Relaxed point defects in Zn2SiO4 (Pnma)

Each is one defect in a periodic cell, named by the atoms that it adds and removes. Nearby atoms may have rearranged, and its site needn't be the most stable one. Unless it was free, the lattice is the bulk crystal's, which may come from another functional.

One interstitial Zn atom (O64Si16Zn33, charge +1, atomic moments summing to 0.5 μB), relaxed in r2SCAN:
113
Lattice="0 -6.6566 -10.1274 0 6.6566 -10.1274 10.2791 -6.6566 0" pbc="T T T"
Si 9.353 -5.029 -18.621
Zn 6.715 -3.361 -18.641
O 1.13 -1.674 -18.487
O 9.184 -5.03 -16.994
Zn 3.551 -3.337 -16.862
Si 0.951 -1.672 -16.859
O 6.805 -3.014 -16.701
O 4.52 -1.673 -16.482
O 9.671 -8.328 -16.381
O 1.683 -3.009 -16.271
O 1.682 -0.334 -16.27
Zn 8.632 -3.4 -16.172
Zn 8.685 -6.684 -16.072
Si 6.095 -1.673 -16.094
O 3.995 -5.009 -15.942
O 6.39 -1.672 -14.475
Si 4.214 -5 -14.326
Zn 1.618 -3.325 -14.343
Zn 1.618 -0.015 -14.342
O 8.574 -6.205 -14.176
O 8.685 -3.53 -14.103
O 0.651 1.672 -13.978
O 5.786 -5.001 -13.901
O 3.523 -6.349 -13.708
O 3.479 -3.672 -13.726
O 3.481 0.329 -13.727
Zn 6.751 -6.661 -13.526
Si 9.375 -4.959 -13.524
Zn 6.656 -3.348 -13.509
Zn 6.66 0.003 -13.51
O 1.134 -1.671 -13.416
O 9.148 -4.972 -11.915
Zn 3.577 -6.658 -11.767
Zn 3.506 -3.328 -11.791
Si 0.926 -1.672 -11.793
Zn 3.503 -0.013 -11.794
O 6.819 -9.67 -11.603
O 6.82 -6.988 -11.602
O 6.804 -3.001 -11.604
O 9.608 -1.67 -11.578
O 6.806 -0.342 -11.604
O 4.524 -8.329 -11.45
O 4.504 -1.67 -11.477
O 9.634 -8.328 -11.361
O 1.67 -6.993 -11.207
O 1.648 -3.005 -11.185
O 1.647 -0.338 -11.186
O 1.671 3.648 -11.207
Zn 8.686 -9.995 -10.996
Si 6.094 -8.329 -11.013
Zn 8.688 -6.66 -10.997
Zn 8.643 -3.34 -10.965
Si 6.058 -1.671 -11.001
Zn 8.644 0.001 -10.965
O 4.001 -4.985 -10.881
O 4.002 1.639 -10.88
O 6.291 -8.33 -9.392
O 6.259 -1.672 -9.384
Zn 1.626 -6.657 -9.251
Si 4.192 -4.978 -9.259
Si 4.193 1.633 -9.258
Zn 1.628 3.309 -9.25
Zn 1.576 -3.319 -9.248
Zn 1.577 -0.027 -9.248
O 8.598 -10.358 -9.072
O 8.599 -6.301 -9.072
O 8.622 -3.622 -9.057
O 8.621 0.277 -9.056
O 0.63 -5.009 -8.958
O 0.63 1.662 -8.958
O 5.758 -4.973 -8.809
O 5.758 1.627 -8.807
O 3.484 -6.327 -8.665
O 3.451 -3.645 -8.672
O 3.45 0.3 -8.671
O 3.486 2.982 -8.664
Zn 6.716 -6.642 -8.516
Si 9.354 -4.973 -8.494
Zn 6.735 -3.326 -8.456
Zn 6.734 -0.02 -8.453
O 1 -1.673 -8.306
O 9.184 -4.972 -6.867
Zn 3.574 -3.327 -6.752
Zn 3.55 -6.666 -6.735
Si 0.942 -1.672 -6.677
Zn 3.571 -0.015 -6.75
O 6.805 -6.989 -6.575
O 6.819 -3.009 -6.53
O 6.818 -0.335 -6.529
O 4.528 -1.671 -6.368
O 1.694 -3.009 -6.133
O 1.691 -0.333 -6.134
O 9.682 -8.33 -6.022
Zn 8.632 -6.603 -6.046
Zn 8.688 -3.317 -5.945
Si 6.097 -1.673 -5.93
O 3.995 -4.992 -5.817
O 6.32 -1.671 -4.312
Si 4.217 -5.001 -4.201
Zn 1.717 -3.4 -4.232
Zn 1.712 0.058 -4.233
O 8.687 -6.47 -3.977
O 8.573 -3.794 -4.05
O 0.651 1.644 -3.851
O 5.789 -5.001 -3.775
Zn 9.371 -8.329 -3.743
O 3.527 -3.652 -3.581
Si 9.374 -5.039 -3.398
Zn 6.749 -3.339 -3.399
O 1.091 -1.672 -3.333
O 9.147 -5.025 -1.789
Si 0.975 -1.673 -1.656
Zn 3.579 -3.346 -1.64

One interstitial Si atom (O64Si17Zn32, charge +4), loosely relaxed in r2SCAN:
113
Lattice="0 -6.6566 -10.1274 0 6.6566 -10.1274 10.2791 -6.6566 0" pbc="T T T"
Si 9.334 -4.985 -18.633
Zn 6.794 -3.355 -18.594
O 1.106 -1.636 -18.525
O 9.148 -5.024 -17
Zn 3.444 -3.287 -16.964
Si 0.876 -1.64 -16.907
O 4.443 -1.591 -16.54
O 9.595 -8.353 -16.448
O 6.626 -3.156 -16.384
O 1.641 -2.947 -16.3
O 1.549 -0.261 -16.314
Zn 8.634 -6.712 -16.17
Si 5.973 -1.608 -16.104
O 4.035 -4.904 -16.026
Zn 9.835 -3.583 -16
Si 6.8 -3.433 -14.722
Si 4.203 -4.835 -14.42
Zn 1.519 -3.259 -14.381
O 6.305 -1.846 -14.449
Zn 1.517 0.079 -14.39
O 8.35 -3.705 -14.323
O 8.612 -6.338 -14.183
O 0.442 1.905 -14.219
O 5.851 -4.586 -14.087
O 3.65 -6.209 -13.757
O 3.415 -3.566 -13.798
O 3.35 0.361 -13.743
Si 9.225 -4.959 -13.594
O 1.082 -1.586 -13.46
Zn 6.825 -0.066 -13.469
Zn 7.084 -7.158 -13.434
O 9.043 -4.916 -11.99
Zn 3.494 -6.655 -11.871
Zn 3.445 -3.23 -11.887
Si 0.924 -1.609 -11.837
Zn 3.542 0.023 -11.809
O 6.887 -9.431 -11.699
O 6.889 -0.491 -11.611
O 6.747 -6.783 -11.529
O 6.766 -3.154 -11.454
O 4.514 -1.664 -11.49
O 9.627 -8.274 -11.397
O 4.52 -8.248 -11.413
O 9.688 -1.62 -11.407
O 1.704 3.706 -11.263
O 1.684 -6.913 -11.215
Zn 6.17 -4.927 -11.214
O 1.632 -2.956 -11.23
O 1.645 -0.273 -11.232
Zn 8.696 -9.959 -11.013
Si 6.064 -8.252 -10.95
O 4.14 -4.94 -10.968
Zn 8.743 -3.215 -10.968
Si 6.053 -1.729 -10.976
Zn 8.695 0.012 -10.983
Zn 8.892 -6.587 -10.943
O 4.096 1.68 -10.918
O 6.21 -1.657 -9.353
O 6.319 -8.306 -9.342
Zn 1.564 -6.626 -9.284
Si 4.185 -4.971 -9.284
Zn 1.579 -3.278 -9.296
Zn 1.654 0.06 -9.297
Si 4.23 1.704 -9.289
Zn 1.603 3.368 -9.328
O 8.617 -10.281 -9.068
O 8.625 -6.283 -9.08
O 8.622 -3.632 -9.067
O 8.579 0.343 -9.065
O 5.829 -4.988 -9.028
O 0.639 1.702 -8.961
O 0.624 -4.95 -8.937
O 5.781 1.706 -8.768
O 3.477 -6.309 -8.726
O 3.475 -3.645 -8.703
O 3.505 0.368 -8.699
O 3.484 3.056 -8.75
Si 9.373 -4.955 -8.461
Zn 6.7 0.004 -8.457
Zn 6.808 -6.631 -8.438
Zn 6.789 -3.267 -8.44
O 1.202 -1.604 -8.361
Zn 3.401 -6.607 -6.779
O 9.148 -5.011 -6.849
Zn 3.54 -3.332 -6.759
Si 1.016 -1.556 -6.75
Zn 3.625 0.041 -6.783
O 6.863 -7.07 -6.544
O 6.765 -3.047 -6.533
O 6.754 -0.352 -6.507
O 4.471 -1.677 -6.389
O 9.738 -8.32 -6.256
O 1.623 -2.991 -6.136
O 1.77 -0.272 -6.127
Zn 8.753 -6.682 -5.913
Zn 8.647 -3.359 -5.926
Si 6.032 -1.71 -5.945
O 3.98 -4.995 -5.836
O 6.214 -1.793 -4.314
Si 4.186 -5.03 -4.21
Zn 1.698 0.122 -4.217
Zn 1.789 -3.198 -4.139
O 8.631 -6.353 -3.999
O 8.574 -3.679 -4.003
O 0.63 1.701 -3.852
O 5.75 -5.154 -3.757
O 3.576 -3.641 -3.59
Si 9.341 -4.995 -3.405
Zn 6.692 -3.497 -3.415
O 1.22 -1.555 -3.319
O 9.105 -4.98 -1.786
Si 0.981 -1.599 -1.701
Zn 3.593 -3.299 -1.642

O in place of one Zn atom (O65Si16Zn31, charge -2), loosely relaxed in r2SCAN:
112
Lattice="0 -6.6566 -10.1274 0 6.6566 -10.1274 10.2791 -6.6566 0" pbc="T T T"
Si 9.411 -5.023 -18.534
Zn 6.798 -3.336 -18.545
O 1.048 -1.791 -18.464
O 8.869 -4.999 -16.951
Zn 3.482 -3.321 -16.854
Si 0.909 -1.702 -16.891
O 6.77 -2.974 -16.625
O 4.459 -1.672 -16.461
O 9.635 -8.317 -16.345
O 1.669 -0.382 -16.269
O 1.638 -3.02 -16.205
Si 6.024 -1.642 -16.05
Zn 8.637 -6.684 -16.045
Zn 8.642 -3.312 -16.046
O 3.999 -5.005 -15.947
O 6.267 -1.644 -14.427
Zn 1.63 -0.042 -14.38
Si 4.199 -5.012 -14.324
Zn 1.595 -3.339 -14.297
O 8.558 -6.361 -14.106
O 8.6 -3.688 -14.116
O 0.597 1.588 -14.013
O 5.772 -4.985 -13.884
O 3.516 -6.358 -13.721
O 3.478 -3.669 -13.731
O 3.475 0.291 -13.711
Zn 6.686 -6.674 -13.517
Si 9.319 -5.037 -13.535
Zn 6.737 -3.322 -13.528
Zn 6.779 0.008 -13.512
O 1.099 -1.653 -13.419
O 9.151 -5.024 -11.909
Zn 3.627 -3.329 -11.809
Si 0.968 -1.641 -11.796
Zn 3.558 0.003 -11.784
Zn 3.483 -6.675 -11.691
O 6.86 -9.674 -11.587
O 6.828 -7.008 -11.597
O 6.84 -2.975 -11.6
O 6.886 -0.302 -11.593
O 4.55 -8.345 -11.462
O 4.57 -1.637 -11.456
O 9.65 -1.688 -11.394
O 9.699 -8.337 -11.284
O 1.773 -2.941 -11.249
O 1.686 -0.301 -11.198
O 1.684 3.676 -11.247
Si 6.107 -8.347 -10.993
Zn 8.681 -6.683 -10.965
Zn 8.716 -3.334 -11.013
Si 6.139 -1.624 -11.005
Zn 8.724 -10.015 -10.913
O 4.089 -4.985 -10.914
Zn 8.821 0.004 -10.939
O 4.023 1.664 -10.865
O 0.546 -4.891 -9.553
O 6.339 -8.345 -9.381
O 6.315 -1.604 -9.382
Si 4.328 -5.028 -9.293
Zn 1.695 -3.321 -9.331
Zn 1.633 -0.009 -9.254
Zn 1.58 3.367 -9.307
Si 4.207 1.665 -9.237
O 8.567 -6.321 -9.051
O 8.675 -3.641 -9.079
O 8.659 -10.303 -8.981
O 8.616 0.346 -9.048
O 0.632 1.623 -8.957
O 5.915 -4.835 -8.933
O 5.771 1.689 -8.789
O 3.968 -6.473 -8.707
O 3.478 -3.775 -8.655
O 3.504 0.306 -8.65
O 3.448 2.976 -8.651
Zn 6.606 -6.615 -8.473
Si 9.351 -5.004 -8.487
Zn 6.84 -3.235 -8.464
Zn 6.782 0.056 -8.434
O 1.199 -1.687 -8.337
O 0.759 -5.283 -8.06
Zn 3.418 -6.691 -6.92
O 9.156 -4.999 -6.861
Zn 3.51 -3.405 -6.741
Si 0.954 -1.688 -6.714
Zn 3.537 -0.032 -6.707
O 6.766 -6.972 -6.537
O 6.82 -3.016 -6.519
O 6.748 -0.353 -6.514
O 4.487 -1.73 -6.389
O 9.65 -8.333 -6.309
O 1.662 -3.035 -6.133
O 1.68 -0.364 -6.089
Zn 8.652 -6.674 -5.974
Zn 8.703 -3.335 -5.936
Si 6.05 -1.703 -5.928
O 3.97 -5.062 -5.823
O 6.239 -1.7 -4.303
Si 4.193 -5.04 -4.211
Zn 1.59 -3.422 -4.219
Zn 1.623 -0.053 -4.095
O 8.618 -6.33 -4.036
O 8.606 -3.673 -4.012
O 0.63 1.644 -3.872
O 5.762 -5.011 -3.758
O 3.463 -3.707 -3.604
Si 9.349 -5.004 -3.418
Zn 6.752 -3.358 -3.381
O 1.021 -1.79 -3.396
O 9.13 -4.986 -1.804
Si 0.933 -1.658 -1.751
Zn 3.541 -3.323 -1.674
O 1.614 -0.261 -1.414

O in place of one Zn atom (O65Si16Zn31, charge -1, atomic moments summing to 0.9 μB), loosely relaxed in r2SCAN:
112
Lattice="0 -6.6566 -10.1274 0 6.6566 -10.1274 10.2791 -6.6566 0" pbc="T T T"
Zn 6.732 -3.32 -18.575
Si 9.2 -5.069 -18.483
O 1.03 -1.726 -18.462
O 8.97 -5.039 -16.888
Si 0.907 -1.691 -16.882
Zn 3.495 -3.326 -16.834
O 6.796 -2.994 -16.655
O 4.487 -1.678 -16.481
O 9.637 -8.339 -16.331
O 1.646 -0.354 -16.271
O 1.651 -3.004 -16.213
Si 6.051 -1.659 -16.064
Zn 8.62 -6.741 -15.981
Zn 8.646 -3.306 -16.017
O 3.996 -5.018 -15.946
O 6.284 -1.668 -14.443
Zn 1.629 -0.032 -14.37
Si 4.191 -5.022 -14.322
Zn 1.579 -3.338 -14.311
O 8.565 -6.361 -14.074
O 8.602 -3.689 -14.109
O 0.603 1.601 -14.003
O 5.765 -4.991 -13.887
O 3.467 -3.668 -13.757
O 3.502 -6.352 -13.691
O 3.468 0.284 -13.689
Zn 6.681 -6.666 -13.505
Si 9.329 -5.03 -13.52
Zn 6.736 -3.338 -13.529
Zn 6.768 -0.01 -13.522
O 1.103 -1.653 -13.415
O 9.162 -5.016 -11.896
Zn 3.635 -3.342 -11.859
Si 0.954 -1.629 -11.797
Zn 3.546 0.005 -11.763
O 6.832 -9.67 -11.589
O 6.832 -7 -11.591
Zn 3.456 -6.659 -11.642
O 6.822 -3 -11.602
O 6.845 -0.328 -11.594
O 4.535 -8.322 -11.447
O 4.537 -1.652 -11.442
O 9.638 -1.695 -11.383
O 9.686 -8.354 -11.293
O 1.782 -2.924 -11.248
O 1.664 -0.294 -11.182
O 1.695 3.716 -11.22
Zn 8.703 -10.018 -10.972
Si 6.097 -8.331 -10.997
Zn 8.689 -6.681 -10.975
Zn 8.698 -3.342 -10.996
Si 6.108 -1.658 -11.007
Zn 8.752 -0.028 -10.984
O 4.081 -4.958 -10.896
O 3.999 1.677 -10.861
O 0.892 -4.873 -9.739
O 6.342 -8.33 -9.383
Zn 1.968 -3.108 -9.356
O 6.282 -1.661 -9.384
Si 4.334 -5.05 -9.278
Zn 1.61 3.433 -9.282
Zn 1.613 0.053 -9.246
Si 4.197 1.676 -9.238
O 8.647 -6.333 -9.055
O 8.655 -3.648 -9.067
O 8.56 0.291 -9.056
O 8.637 -10.363 -9.029
O 5.926 -4.93 -8.92
O 0.659 1.688 -8.921
O 5.772 1.673 -8.805
O 3.811 -6.45 -8.732
O 3.598 -3.732 -8.607
O 3.497 0.316 -8.647
O 3.466 2.996 -8.639
Zn 6.728 -6.636 -8.466
Si 9.375 -4.988 -8.476
Zn 6.813 -3.294 -8.458
O 0.634 -5.134 -8.414
Zn 6.675 -0.012 -8.446
O 1.221 -1.654 -8.336
Zn 3.427 -6.713 -6.91
O 9.157 -5.006 -6.854
Zn 3.559 -3.408 -6.678
Si 0.965 -1.699 -6.711
Zn 3.514 -0.029 -6.701
O 6.808 -6.995 -6.54
O 6.805 -3.025 -6.518
O 6.764 -0.36 -6.523
O 4.487 -1.71 -6.366
O 9.658 -8.356 -6.331
O 1.669 -3.062 -6.156
O 1.675 -0.381 -6.067
Zn 8.687 -6.687 -5.964
Zn 8.689 -3.353 -5.929
Si 6.053 -1.702 -5.922
O 3.971 -5.089 -5.808
O 6.263 -1.692 -4.303
Si 4.191 -5.055 -4.196
Zn 1.59 -3.408 -4.219
Zn 1.622 -0.039 -4.085
O 8.619 -6.352 -4.032
O 8.593 -3.687 -4.005
O 0.621 1.649 -3.857
O 5.761 -5.024 -3.75
O 3.464 -3.709 -3.608
Si 9.336 -5.018 -3.418
Zn 6.736 -3.364 -3.385
O 1.034 -1.776 -3.374
O 9.098 -5.012 -1.803
Zn 3.538 -3.308 -1.682
Si 0.922 -1.641 -1.732
O 1.571 -0.218 -1.385

O in place of one Zn atom (O65Si16Zn31, charge +1, atomic moments summing to 0.9 μB), loosely relaxed in r2SCAN:
112
Lattice="0 -6.6566 -10.1274 0 6.6566 -10.1274 10.2791 -6.6566 0" pbc="T T T"
Si 9.299 -5.107 -18.714
Zn 6.772 -3.333 -18.628
O 1.123 -1.809 -18.396
O 9.322 -5.045 -17.091
Zn 3.545 -3.346 -16.806
Si 0.948 -1.684 -16.809
O 6.864 -3.019 -16.701
O 4.536 -1.702 -16.511
O 9.671 -8.319 -16.325
O 1.701 -2.996 -16.174
O 1.692 -0.337 -16.242
Zn 8.7 -6.654 -16.085
Zn 8.733 -3.377 -16.127
Si 6.11 -1.691 -16.098
O 3.998 -5.029 -15.904
O 6.313 -1.686 -14.478
Si 4.203 -4.998 -14.286
Zn 1.593 -3.317 -14.261
Zn 1.606 0.034 -14.323
O 8.632 -6.308 -14.161
O 8.629 -3.654 -14.184
O 0.65 1.706 -13.949
O 5.769 -4.998 -13.848
O 3.476 -3.65 -13.718
O 3.458 0.324 -13.679
O 3.451 -6.307 -13.647
Zn 6.766 -3.337 -13.555
Zn 6.719 -0.004 -13.581
Zn 6.775 -6.649 -13.537
Si 9.351 -4.976 -13.549
O 1.123 -1.63 -13.403
O 9.12 -4.978 -11.931
Zn 3.535 -3.328 -11.806
Si 0.924 -1.643 -11.786
Zn 3.524 0.004 -11.761
Zn 3.599 -6.627 -11.731
Si 0.862 5.066 -11.67
O 6.784 -9.654 -11.618
O 6.808 -6.973 -11.607
O 6.786 -2.996 -11.622
O 6.725 -0.327 -11.64
O 4.505 -8.291 -11.415
O 4.466 -1.678 -11.418
O 9.639 -8.31 -11.335
O 9.584 -1.655 -11.299
O 1.654 -3 -11.224
O 1.66 -0.332 -11.157
Zn 8.663 -9.971 -11.066
O 1.463 -6.686 -11.113
Zn 8.559 -0.005 -11.051
O 1.726 3.85 -11.067
Si 6.088 -8.31 -11.008
Zn 8.672 -6.643 -10.989
Zn 8.625 -3.349 -10.982
Si 6.042 -1.674 -11.021
O 3.957 1.683 -10.85
O 3.967 -4.972 -10.832
O 1.235 -6.422 -9.638
O 6.337 -8.323 -9.396
O 0.568 -5.093 -9.408
O 6.262 -1.666 -9.401
Zn 1.706 -3.301 -9.327
Si 4.258 -5.016 -9.224
Zn 1.622 -0.029 -9.227
Si 4.2 1.659 -9.235
Zn 1.617 3.287 -9.195
O 8.674 -10.375 -9.13
O 8.595 -6.322 -9.064
O 8.642 -3.653 -9.059
O 8.536 0.242 -9.105
O 5.844 -4.903 -8.868
O 0.634 1.62 -8.928
O 5.78 1.672 -8.829
O 3.501 0.3 -8.65
O 3.834 -6.462 -8.629
O 3.412 -3.789 -8.558
O 3.476 2.971 -8.599
Zn 6.709 -6.629 -8.482
Si 9.35 -5.003 -8.467
Zn 6.665 -0.017 -8.456
Zn 6.803 -3.273 -8.446
O 1.189 -1.727 -8.318
Zn 3.519 -6.708 -6.764
O 9.16 -4.996 -6.845
Si 0.957 -1.68 -6.696
Zn 3.552 -0.02 -6.719
O 6.812 -6.998 -6.566
Zn 3.539 -3.346 -6.645
O 6.839 -2.98 -6.527
O 6.818 -0.31 -6.531
O 4.532 -1.679 -6.395
O 9.663 -8.335 -6.292
O 1.674 -0.328 -6.121
Zn 8.676 -6.677 -5.96
O 1.679 -2.985 -6.035
Zn 8.698 -3.33 -5.925
Si 6.095 -1.653 -5.933
O 3.962 -5.033 -5.781
O 6.277 -1.651 -4.313
Si 4.178 -5.004 -4.164
Zn 1.61 0.063 -4.213
Zn 1.602 -3.255 -4.098
O 8.604 -6.341 -4.027
O 8.59 -3.662 -4.003
O 0.61 1.683 -3.836
O 5.752 -4.993 -3.749
O 3.464 -3.655 -3.557
Si 9.313 -5.002 -3.422
Zn 6.72 -3.335 -3.422
O 1.202 -1.528 -3.128
O 9.093 -5.012 -1.803
Zn 3.543 -3.301 -1.632

O in place of one Si atom (O65Si15Zn32, charge -2), loosely relaxed in r2SCAN:
112
Lattice="0 -6.6566 -10.1274 0 6.6566 -10.1274 10.2791 -6.6566 0" pbc="T T T"
Si 9.289 -4.976 -18.586
Zn 6.699 -3.344 -18.572
O 0.931 -1.734 -18.442
O 9.07 -4.989 -16.966
Zn 3.521 -3.308 -16.819
Si 0.888 -1.682 -16.817
O 6.782 -2.978 -16.659
O 4.48 -1.637 -16.497
O 9.622 -8.32 -16.287
O 1.645 -0.329 -16.304
O 1.647 -2.996 -16.215
Si 6.044 -1.635 -16.083
Zn 8.635 -6.658 -16.029
Zn 8.645 -3.32 -16.033
O 3.967 -4.975 -15.916
O 6.291 -1.632 -14.467
Zn 1.607 -0.012 -14.379
Si 4.19 -5.021 -14.278
Zn 1.641 -3.36 -14.279
O 8.575 -6.323 -14.108
O 8.609 -3.662 -14.109
O 0.618 1.645 -13.981
O 5.794 -4.971 -13.93
O 3.535 -6.364 -13.701
O 3.486 -3.673 -13.657
O 3.46 0.324 -13.74
Zn 6.672 -6.651 -13.519
Si 9.333 -5.003 -13.523
Zn 6.725 -3.317 -13.547
Zn 6.722 0.026 -13.533
O 1.144 -1.66 -13.413
O 9.151 -5.002 -11.899
Si 0.954 -1.7 -11.789
Zn 3.526 -0.009 -11.803
Zn 3.556 -3.357 -11.667
O 6.818 -9.746 -11.606
O 6.862 -7.086 -11.633
O 6.867 -2.929 -11.643
O 6.805 -0.271 -11.606
O 4.542 -1.649 -11.502
O 4.537 -8.384 -11.413
O 9.661 -8.337 -11.347
O 9.657 -1.657 -11.328
O 1.644 -3.065 -11.229
O 1.689 -0.382 -11.164
O 1.674 3.678 -11.156
O 1.639 -6.953 -11.141
O 4.478 -4.992 -11.067
Zn 8.701 -9.995 -10.995
Si 6.11 -8.395 -11.024
Zn 8.684 -6.672 -10.981
Zn 8.692 -3.327 -10.989
Si 6.095 -1.632 -11.029
Zn 8.685 -0.007 -10.987
Zn 3.621 -6.742 -10.789
O 3.956 1.653 -10.849
O 4.842 -4.538 -9.702
O 6.318 -8.36 -9.404
O 6.236 -4.975 -9.353
O 6.325 -1.63 -9.414
Zn 1.642 -3.342 -9.212
Zn 1.607 -0.094 -9.213
Si 4.149 1.663 -9.223
Zn 1.573 3.33 -9.229
O 8.55 -10.314 -9.067
Zn 1.479 -6.662 -9.144
O 8.617 -6.324 -9.059
O 8.701 -3.626 -9.053
O 8.573 0.339 -9.057
O 0.564 -4.965 -8.907
O 0.657 1.622 -8.907
O 3.362 -6.744 -8.84
O 5.725 1.665 -8.795
O 3.381 -3.034 -8.712
O 3.443 0.335 -8.604
O 3.443 3.009 -8.631
Zn 6.686 -6.665 -8.525
Si 9.369 -5 -8.472
Zn 6.78 -3.293 -8.513
Zn 6.703 0.015 -8.456
O 0.876 -1.636 -8.318
Zn 3.525 -6.609 -6.981
Zn 3.49 -3.354 -6.907
O 9.135 -4.987 -6.849
Si 0.867 -1.666 -6.692
Zn 3.508 -0.034 -6.664
O 6.767 -6.961 -6.587
O 6.785 -3.009 -6.578
O 6.788 -0.347 -6.539
O 4.483 -1.673 -6.275
O 9.594 -8.31 -6.163
O 1.59 -3.014 -6.122
O 1.634 -0.352 -6.088
Zn 8.637 -6.643 -5.943
O 3.934 -5.003 -5.874
Zn 8.645 -3.334 -5.928
Si 6.056 -1.683 -5.933
Si 4.16 -5.001 -4.256
O 6.352 -1.693 -4.326
Zn 1.584 -3.319 -4.211
Zn 1.719 -0.012 -4.116
O 8.584 -6.322 -4.006
O 8.609 -3.677 -3.999
O 0.631 1.639 -3.865
O 5.738 -4.994 -3.825
O 3.446 -3.682 -3.607
Si 9.353 -5.01 -3.412
Zn 6.736 -3.365 -3.413
O 1.132 -1.675 -3.251
O 9.156 -5.005 -1.788
Zn 3.51 -3.335 -1.68
Si 0.957 -1.633 -1.63

O in place of one Si atom (O65Si15Zn32, charge -4), loosely relaxed in r2SCAN:
112
Lattice="0 -6.6566 -10.1274 0 6.6566 -10.1274 10.2791 -6.6566 0" pbc="T T T"
Si 9.292 -5.011 -18.563
Zn 6.686 -3.421 -18.527
O 9.058 -5.033 -16.949
Zn 3.553 -3.04 -16.901
Si 0.754 -1.657 -16.84
O 6.762 -3.048 -16.607
O 4.61 -1.453 -16.578
O 9.488 -8.463 -16.328
O 1.676 -2.879 -16.252
O 1.273 -0.226 -16.321
O 4.015 -4.761 -16.081
Si 6.129 -1.637 -16.055
Zn 8.648 -6.726 -15.986
Zn 8.642 -3.357 -16.046
Si 4.219 -4.94 -14.45
Zn 1.604 0 -14.472
Zn 1.588 -3.321 -14.368
O 6.266 -1.641 -14.424
O 3.562 -6.352 -14.091
O 8.562 -6.29 -14.08
O 5.823 -4.913 -14.109
O 8.643 -3.633 -14.112
O 0.63 1.657 -13.911
O 3.457 -3.639 -13.797
O 3.401 0.331 -13.73
Zn 6.751 -3.323 -13.557
Si 9.335 -4.98 -13.499
Zn 6.756 0.014 -13.506
Zn 6.604 -6.534 -13.388
O 1.176 -1.649 -13.394
O 9.127 -4.962 -11.88
Zn 3.521 -3.183 -11.932
Si 0.96 -1.685 -11.775
Zn 3.476 0.067 -11.807
O 6.881 -2.894 -11.683
O 4.569 -1.517 -11.655
O 6.857 -9.775 -11.61
O 6.965 -7.127 -11.577
O 4.747 -5.463 -11.605
O 6.867 -0.26 -11.556
O 4.611 -8.419 -11.354
O 9.673 -8.362 -11.346
O 9.676 -1.666 -11.33
O 1.686 -3.017 -11.19
O 1.707 3.699 -11.151
O 1.646 -6.928 -11.109
Si 6.081 -1.613 -11.063
O 1.659 -0.352 -11.136
Zn 8.704 -10.012 -10.959
Si 6.183 -8.424 -10.979
Zn 8.769 -6.659 -10.986
Zn 8.741 -0.007 -10.975
Zn 8.643 -3.296 -10.882
O 3.973 1.657 -10.821
Zn 3.7 -6.728 -10.676
O 4.457 -4.277 -10.742
O 6.433 -8.411 -9.365
O 6.115 -1.754 -9.445
Zn 1.806 -3.415 -9.227
Zn 1.599 -0.081 -9.173
Si 4.176 1.647 -9.194
Zn 1.599 3.354 -9.217
Zn 1.454 -6.673 -9.064
O 8.791 -6.381 -9.064
O 8.549 -10.35 -9.038
Zn 5.298 -3.673 -9.028
O 8.724 -3.674 -9.039
O 8.577 0.302 -9.042
O 0.569 -4.955 -8.893
O 0.733 1.638 -8.861
O 3.298 -6.844 -8.828
O 5.752 1.571 -8.775
O 3.496 3.032 -8.659
O 3.436 0.337 -8.578
Zn 6.945 -6.699 -8.475
Si 9.421 -4.986 -8.46
O 3.499 -3.248 -8.476
Zn 6.703 -0.183 -8.447
O 1.039 -1.728 -8.316
O 0.839 4.906 -8.34
O 5.781 -5.298 -8.244
Zn 4.293 -6.19 -7.375
O 9.227 -5.028 -6.83
Si 0.918 -1.697 -6.693
Zn 3.553 -3.241 -6.612
Zn 3.485 0.109 -6.591
O 7.022 -7.075 -6.492
O 6.806 -0.409 -6.515
O 9.638 -8.382 -6.219
O 6.56 -3.093 -6.244
O 4.437 -1.53 -6.191
Zn 8.416 -3.429 -6.066
O 1.582 -0.318 -6.125
O 1.644 -2.991 -6.026
Zn 8.808 -6.66 -5.875
O 3.945 -4.981 -5.804
Si 6.007 -1.657 -5.8
Si 4.164 -5.015 -4.207
O 6.253 -1.563 -4.175
Zn 1.588 -3.321 -4.114
Zn 1.696 0.015 -4.133
O 8.582 -3.715 -4.024
O 8.646 -6.365 -3.94
O 0.637 1.671 -3.866
O 5.726 -5.023 -3.718
O 3.466 -3.68 -3.553
Zn 6.726 -3.322 -3.456
Si 9.357 -4.995 -3.398
O 1.164 -1.634 -3.229
O 9.21 -4.993 -1.768
Zn 3.562 -3.313 -1.629
Si 0.982 -1.604 -1.601
